Relaxed crystal structures

Zr3Co3Ge3H2 (P-62m), relaxed in r2SCAN:
{"group": "P-62m", "cell": {"a": 6.721, "c": 3.606}, "sites": [["Zr", "3f", 0.3906, 0, 0], ["Co", "1a", 0, 0, 0], ["Co", "2d", "1/3", "2/3", 0.5], ["Ge", "3g", 0.7357, 0, 0.5], ["H", "2c", "1/3", "2/3", 0]]}

ZrCoP (Pnma), relaxed in r2SCAN:
{"group": "Pnma", "cell": {"a": 6.317, "b": 3.685, "c": 7.109}, "sites": [["Zr", "4c", 0.0174, 0.25, 0.6843], ["Co", "4c", 0.137, 0.25, 0.0605], ["P", "4c", 0.776, 0.25, 0.1111]]}

ZrCo4P2 (P42/mnm), relaxed in r2SCAN:
{"group": "P4_2/mnm", "cell": {"a": 6.881, "c": 3.542}, "sites": [["Zr", "2b", 0, 0, 0.5], ["Co", "8i", 0.08, 0.3378, 0], ["P", "4g", 0.2214, 0.7786, 0]]}

ZrCo4P2 (P42/mnm), no spin, relaxed in r2SCAN:
{"group": "P4_2/mnm", "cell": {"a": 6.853, "c": 3.492}, "sites": [["Zr", "2b", 0, 0, 0.5], ["Co", "8i", 0.0788, 0.3345, 0], ["P", "4g", 0.2238, 0.7762, 0]]}

Zr2CoRu5B2 (P4/mbm), relaxed in r2SCAN:
{"group": "P4/mbm", "cell": {"a": 9.276, "c": 3.062}, "sites": [["Zr", "4g", 0.3245, 0.8245, 0], ["Co", "2a", 0, 0, 0], ["Ru", "8j", 0.2136, 0.0714, 0.5], ["Ru", "2c", 0, 0.5, 0.5], ["B", "4g", 0.1245, 0.6245, 0]]}

ZrCoB4 (Cmmm), relaxed in r2SCAN:
{"group": "Cmmm", "cell": {"a": 7.122, "b": 9.084, "c": 3.238}, "sites": [["Zr", "4i", 0, 0.3015, 0], ["Co", "4g", 0.1791, 0, 0], ["B", "4h", 0.3778, 0, 0.5], ["B", "4j", 0, 0.0926, 0.5], ["B", "8q", 0.2247, 0.1577, 0.5]]}

ZrCoB4 (Cmmm), no spin, relaxed in r2SCAN:
{"group": "Cmmm", "cell": {"a": 7.12, "b": 9.092, "c": 3.229}, "sites": [["Zr", "4i", 0, 0.3013, 0], ["Co", "4g", 0.1791, 0, 0], ["B", "4h", 0.3774, 0, 0.5], ["B", "4j", 0, 0.0926, 0.5], ["B", "8q", 0.2248, 0.1577, 0.5]]}

ZrTaCoB6 (Pmma), relaxed in r2SCAN:
{"group": "Pmma", "cell": {"a": 5.939, "b": 3.263, "c": 8.255}, "sites": [["Ta", "2a", 0, 0, 0], ["Co", "2e", 0.25, 0, 0.28], ["Zr", "2e", 0.25, 0, 0.6357], ["B", "2f", 0.25, 0.5, 0.0964], ["B", "2f", 0.25, 0.5, 0.8758], ["B", "4j", 0.0111, 0.5, 0.2182], ["B", "4j", 0.0967, 0.5, 0.4216]]}

ZrWCoB6 (Pmma), relaxed in r2SCAN:
{"group": "Pmma", "cell": {"a": 5.905, "b": 3.229, "c": 8.232}, "sites": [["W", "2a", 0, 0, 0], ["Co", "2e", 0.25, 0, 0.2763], ["Zr", "2e", 0.25, 0, 0.6351], ["B", "2f", 0.25, 0.5, 0.0945], ["B", "2f", 0.25, 0.5, 0.8765], ["B", "4j", 0.0102, 0.5, 0.2175], ["B", "4j", 0.0962, 0.5, 0.421]]}

ZrTa2CoB6 (Amm2), relaxed in r2SCAN:
{"group": "Amm2", "cell": {"a": 3.086, "b": 3.347, "c": 18.82}, "sites": [["Zr", "2b", 0.5, 0, 0.573], ["Co", "2a", 0, 0, 0.7001], ["Ta", "2a", 0, 0, 0.4269], ["Ta", "2b", 0.5, 0, 0.2904], ["B", "2a", 0, 0, 0.0222], ["B", "2a", 0, 0, 0.1255], ["B", "2b", 0.5, 0, 0.1706], ["B", "2b", 0.5, 0, 0.9752], ["B", "2b", 0.5, 0, 0.8786], ["B", "2a", 0, 0, 0.8272]]}
